Relaxed structures from a DFT study of the reaction Br* + H* → HBr(g) (recombinative desorption) at an atom of a step's edge and a top atom bonded to it (Si-Br and C-H) on otherwise H-covered 4H-SiC(000-1) with bilayer steps

They can include metastable forms and reference structures, such as a clean host or a free molecule. Learned potentials proposed many of the starting structures, and made any amorphous part.

A slab (BrC80H71Si80), relaxed in r2SCAN+rVV10 with the first 96 atoms held:
232
Lattice="12.2996 0 0 0 21.3035 0 0 0 22.5" pbc="T T F"
H 0 0 6
H 3.075 0 6
H 6.15 0 6
H 9.225 0 6
H 1.537 2.663 6
H 4.612 2.663 6
H 7.687 2.663 6
H 10.762 2.663 6
H 0 5.326 6
H 3.075 5.326 6
H 6.15 5.326 6
H 9.225 5.326 6
H 1.537 7.989 6
H 4.612 7.989 6
H 7.687 7.989 6
H 10.762 7.989 6
H 0 10.652 6
H 3.075 10.652 6
H 6.15 10.652 6
H 9.225 10.652 6
H 1.537 13.315 6
H 4.612 13.315 6
H 7.687 13.315 6
H 10.762 13.315 6
H 0 15.978 6
H 3.075 15.978 6
H 6.15 15.978 6
H 9.225 15.978 6
H 1.537 18.641 6
H 4.612 18.641 6
H 7.687 18.641 6
H 10.762 18.641 6
Si 0 0 7.49
Si 3.075 0 7.49
Si 6.15 0 7.49
Si 9.225 0 7.49
Si 1.537 2.663 7.49
Si 4.612 2.663 7.49
Si 7.687 2.663 7.49
Si 10.762 2.663 7.49
Si 0 5.326 7.49
Si 3.075 5.326 7.49
Si 6.15 5.326 7.49
Si 9.225 5.326 7.49
Si 1.537 7.989 7.49
Si 4.612 7.989 7.49
Si 7.687 7.989 7.49
Si 10.762 7.989 7.49
Si 0 10.652 7.49
Si 3.075 10.652 7.49
Si 6.15 10.652 7.49
Si 9.225 10.652 7.49
Si 1.537 13.315 7.49
Si 4.612 13.315 7.49
Si 7.687 13.315 7.49
Si 10.762 13.315 7.49
Si 0 15.978 7.49
Si 3.075 15.978 7.49
Si 6.15 15.978 7.49
Si 9.225 15.978 7.49
Si 1.537 18.641 7.49
Si 4.612 18.641 7.49
Si 7.687 18.641 7.49
Si 10.762 18.641 7.49
C 0 1.775 8.117
C 3.075 1.775 8.117
C 6.15 1.775 8.117
C 9.225 1.775 8.117
C 1.537 4.438 8.117
C 4.612 4.438 8.117
C 7.687 4.438 8.117
C 10.762 4.438 8.117
C 0 7.101 8.117
C 3.075 7.101 8.117
C 6.15 7.101 8.117
C 9.225 7.101 8.117
C 1.537 9.764 8.117
C 4.612 9.764 8.117
C 7.687 9.764 8.117
C 10.762 9.764 8.117
C 0 12.427 8.117
C 3.075 12.427 8.117
C 6.15 12.427 8.117
C 9.225 12.427 8.117
C 1.537 15.09 8.117
C 4.612 15.09 8.117
C 7.687 15.09 8.117
C 10.762 15.09 8.117
C 0 17.753 8.117
C 3.075 17.753 8.117
C 6.15 17.753 8.117
C 9.225 17.753 8.117
C 1.537 20.416 8.117
C 4.612 20.416 8.117
C 7.687 20.416 8.117
C 10.762 20.416 8.117
Si 0 1.779 10.002
Si 3.075 1.779 10.003
Si 6.15 1.78 10.003
Si 9.225 1.779 10.002
Si 1.537 4.441 9.999
Si 4.611 4.439 9.996
Si 7.689 4.439 9.996
Si 10.762 4.441 9.999
Si 0 7.103 10.001
Si 3.073 7.101 9.997
Si 6.15 7.089 10.003
Si 9.226 7.101 9.997
Si 1.536 9.762 9.999
Si 4.609 9.756 10.006
Si 7.691 9.756 10.006
Si 10.763 9.762 9.999
Si 0 12.424 9.998
Si 3.074 12.423 9.998
Si 6.15 12.424 9.997
Si 9.225 12.423 9.998
Si 1.537 15.091 10.008
Si 4.612 15.09 10.008
Si 7.687 15.09 10.008
Si 10.762 15.09 10.008
Si 0 17.748 10.014
Si 3.075 17.748 10.014
Si 6.15 17.748 10.014
Si 9.225 17.748 10.014
Si 1.538 20.423 9.986
Si 4.613 20.423 9.986
Si 7.687 20.423 9.986
Si 10.762 20.423 9.986
C 1.537 0.888 10.591
C 4.612 0.889 10.591
C 7.687 0.889 10.591
C 10.763 0.889 10.591
C 0 3.555 10.591
C 3.074 3.554 10.591
C 6.15 3.556 10.591
C 9.225 3.553 10.591
C 1.537 6.216 10.583
C 4.606 6.212 10.573
C 7.694 6.212 10.573
C 10.763 6.216 10.583
C 0 8.875 10.632
C 3.072 8.874 10.631
C 9.227 8.874 10.631
C 1.537 11.535 10.63
C 4.613 11.533 10.628
C 7.686 11.533 10.628
C 10.762 11.535 10.629
C 0 14.196 10.628
C 3.075 14.196 10.628
C 6.15 14.195 10.628
C 9.224 14.195 10.628
C 0 19.537 10.567
C 3.075 19.537 10.567
C 6.15 19.537 10.567
C 9.225 19.538 10.567
C 6.15 8.857 10.668
C 1.537 16.868 10.663
C 4.613 16.867 10.664
C 7.687 16.867 10.664
C 10.762 16.868 10.663
H 1.537 0.883 11.692
H 4.612 0.884 11.692
H 7.687 0.884 11.692
H 10.762 0.884 11.692
H 0 3.558 11.692
H 3.077 3.559 11.692
H 6.15 3.566 11.692
H 9.223 3.559 11.692
H 1.539 6.201 11.682
H 4.601 6.19 11.67
H 7.7 6.19 11.67
H 10.761 6.2 11.682
H 0 19.585 11.661
H 3.075 19.585 11.661
H 6.15 19.585 11.661
H 9.225 19.585 11.661
Si 0 8.874 12.513
Si 3.066 8.87 12.511
Si 6.15 8.918 12.547
Si 9.233 8.87 12.511
Si 1.536 11.522 12.52
Si 4.609 11.53 12.516
Si 7.691 11.53 12.516
Si 10.764 11.522 12.519
Si 0 14.179 12.516
Si 3.074 14.18 12.516
Si 6.15 14.179 12.516
Si 9.225 14.18 12.516
Si 1.537 16.848 12.564
Si 4.612 16.847 12.564
Si 7.687 16.847 12.564
Si 10.762 16.848 12.564
H 0 7.474 13.041
H 3.054 7.473 13.036
H 9.245 7.474 13.036
C 1.535 9.745 13.121
C 4.602 9.749 13.125
C 7.698 9.749 13.125
C 10.764 9.745 13.12
C 0 12.405 13.116
C 3.073 12.405 13.116
C 6.15 12.403 13.115
C 9.227 12.405 13.116
C 1.537 15.055 13.115
C 4.612 15.054 13.115
C 7.687 15.054 13.115
C 10.762 15.055 13.114
C 0 17.606 13.312
C 3.075 17.605 13.312
C 6.15 17.605 13.313
C 9.224 17.605 13.313
H 0 18.696 13.299
H 3.076 18.695 13.3
H 6.149 18.695 13.299
H 9.224 18.696 13.3
Br 6.15 6.942 13.727
H 1.537 9.744 14.22
H 10.763 9.744 14.22
H 4.594 9.755 14.224
H 7.704 9.755 14.224
H 0 12.411 14.217
H 3.075 12.41 14.217
H 6.15 12.409 14.216
H 9.224 12.41 14.217
H 1.537 15.043 14.215
H 4.612 15.042 14.216
H 7.688 15.042 14.216
H 10.762 15.043 14.215
H 0 17.306 14.369
H 3.074 17.305 14.369
H 6.149 17.305 14.37
H 9.225 17.306 14.369
